Relaxed structures: In0.1875Ga0.8125As0.25Sb0.75/In0.1875Al0.8125Sb on GaSb(001)

Each layer is strained to the substrate's lattice, and an alloy is one quasirandom cell.

A superlattice of the two layers (Al20As6Ga19In9Sb42), relaxed in r2SCAN:
96
Lattice="8.6394 0 0 0 8.6394 0 0 0 37.1643" pbc="T T T"
Ga 0.037 4.303 0.631
In 0.124 0.011 0.727
Ga 4.299 4.279 0.672
Ga 4.203 0.049 0.779
Sb 6.497 4.218 2.119
Sb 6.417 0.111 2.23
Sb 2.163 4.321 2.213
As 2.233 0.027 2.326
Ga 2.116 2.117 3.737
Ga 2.199 6.558 3.689
Ga 6.565 2.199 3.807
In 6.45 6.449 3.751
As 0.03 2.236 5.156
Sb 4.323 2.162 5.259
Sb 0.108 6.409 5.278
Sb 4.222 6.494 5.39
Ga 0.042 4.184 6.726
In 0.012 0.135 6.757
Ga 4.294 4.276 6.821
Ga 4.307 0.056 6.859
Sb 2.16 4.248 8.334
Sb 6.488 4.269 8.302
Sb 6.416 0.046 8.418
Sb 2.222 0.059 8.439
Ga 2.179 6.443 9.801
Ga 6.457 6.456 9.819
Ga 2.185 2.189 9.979
Ga 6.447 2.181 9.981
As 0.022 2.229 11.255
Sb 0.01 6.405 11.281
As 4.284 2.156 11.36
Sb 4.302 6.474 11.391
Ga 0.023 4.198 12.727
In 0.101 0.107 12.822
Ga 4.298 4.178 12.777
Ga 4.212 0.136 12.859
Sb 6.496 4.173 14.23
Sb 6.406 0.146 14.339
Sb 2.149 4.282 14.302
As 2.228 0.069 14.4
Ga 2.188 6.567 15.719
In 6.451 6.448 15.805
Ga 2.103 2.114 15.867
Ga 6.563 2.195 15.961
As 0.033 2.222 17.308
Sb 0.116 6.415 17.338
Sb 4.307 2.17 17.39
Sb 4.202 6.483 17.426
Al 0.049 4.199 18.826
Al 4.298 0.018 18.936
In 0.017 0.097 18.892
Al 4.272 4.31 18.941
Sb 6.497 4.305 20.402
Sb 6.396 0.008 20.529
Sb 2.141 4.279 20.5
Sb 2.241 0.025 20.576
Al 6.431 2.187 22.037
Al 6.457 6.446 22.013
Al 2.181 6.456 22.042
Al 2.203 2.172 22.108
Sb 8.619 2.162 23.523
Sb 8.631 6.473 23.513
Sb 4.326 6.462 23.643
Sb 4.336 2.17 23.694
Al 4.322 4.329 25.237
Al 4.324 8.625 25.233
In 8.633 4.32 25.262
In 8.63 8.635 25.253
Sb 2.259 4.32 26.885
Sb 6.376 4.321 26.891
Sb 2.246 8.636 26.895
Sb 6.387 8.635 26.901
Al 2.203 2.168 28.439
Al 6.433 2.166 28.436
Al 2.202 6.469 28.437
Al 6.434 6.47 28.434
Sb 8.634 2.243 29.926
Sb 8.632 6.393 29.914
Sb 4.324 6.487 30.043
Sb 4.322 2.152 30.053
Al 4.334 4.325 31.58
Al 8.62 4.327 31.578
Al 4.323 8.634 31.608
In 8.632 8.63 31.571
Sb 2.171 4.338 33.106
Sb 6.462 4.327 33.175
Sb 2.235 8.62 33.219
Sb 6.401 8.633 33.243
Al 2.181 2.193 34.665
Al 2.199 6.444 34.737
Al 6.446 2.17 34.755
Al 6.436 6.472 34.781
Sb 0.036 2.222 36.196
Sb 0.018 6.412 36.234
Sb 4.267 2.148 36.297
Sb 4.296 6.496 36.389
